Relaxed structures: Pm-3m CuAu3(111) on P63/mmc Ru(0001)

1 cell of CuAu3(111) on 4 of Ru(0001), with [1-10] along [11-20]; the film is strained by −4.5% and −4.5% in the plane and +5.4% along its normal. The learned potential PET-MAD placed the film on the substrate, for up to three pairs of terminations. DFT then relaxed up to 6 Å on each side of the interface, with the rest of the substrate held and the rest of the film rigid, and the same atoms of each slab alone.

The interface (15 Au, 5 Cu and 24 Ru atoms), relaxed in r2SCAN+rVV10:
44
Lattice="5.3983 0 0 -2.6992 4.6751 0 0 0 35.84" pbc="T T F"
Ru 0.001 1.557 6.559
Ru 2.7 1.557 6.559
Ru -1.349 3.895 6.559
Ru 1.35 3.895 6.559
Ru 1.35 0.779 8.611
Ru 4.049 0.779 8.611
Ru 0 3.117 8.611
Ru 2.699 3.117 8.611
Ru -0.001 1.557 10.762
Ru 2.699 1.557 10.762
Ru -1.35 3.895 10.762
Ru 1.349 3.895 10.762
Ru 1.343 0.784 12.897
Ru 4.042 0.782 12.895
Ru -0.006 3.119 12.898
Ru 2.691 3.118 12.897
Ru -0.001 1.557 15.024
Ru 2.701 1.556 15.032
Ru -1.35 3.895 15.022
Ru 1.35 3.896 15.025
Ru 1.344 0.783 17.071
Ru 4.043 0.782 17.072
Ru -0.009 3.121 17.055
Ru 2.693 3.119 17.071
Cu 2.689 1.565 19.327
Au -0.01 1.561 19.44
Au -1.366 3.906 19.444
Au 1.344 3.906 19.438
Au -1.334 2.336 21.859
Au 1.366 2.335 21.856
Cu -2.686 4.675 21.871
Au 0.015 4.674 21.857
Au 1.384 0.765 24.277
Au 4.083 0.765 24.277
Cu 0.035 3.103 24.277
Au 2.734 3.103 24.277
Cu 2.732 1.547 26.733
Au 0.033 1.55 26.716
Au -1.312 3.879 26.719
Au 1.377 3.88 26.717
Cu -2.666 4.662 29.008
Au -1.322 2.316 29.267
Au 1.391 2.319 29.265
Au 0.031 4.665 29.267

The strained slab of Pm-3m CuAu3(111) alone (15 Au and 5 Cu atoms), relaxed in r2SCAN+rVV10:
20
Lattice="5.3983 0 0 -2.6992 4.6751 0 0 0 23.04" pbc="T T F"
Au 0.026 1.535 6.582
Au -1.328 3.886 6.565
Au 1.384 3.888 6.578
Cu 2.727 1.545 6.814
Au 2.691 0.009 9.098
Cu 5.388 0.017 9.091
Au -1.353 2.356 9.098
Au 1.34 2.353 9.091
Au 1.338 0.799 11.525
Au 4.038 0.799 11.525
Cu -0.011 3.136 11.525
Au 2.688 3.136 11.525
Au -0.012 1.583 13.964
Cu 2.686 1.581 13.981
Au -1.357 3.912 13.966
Au 1.331 3.914 13.965
Cu 5.386 0.02 16.256
Au 2.685 0.024 16.515
Au 4.031 2.349 16.515
Au 1.345 2.352 16.513
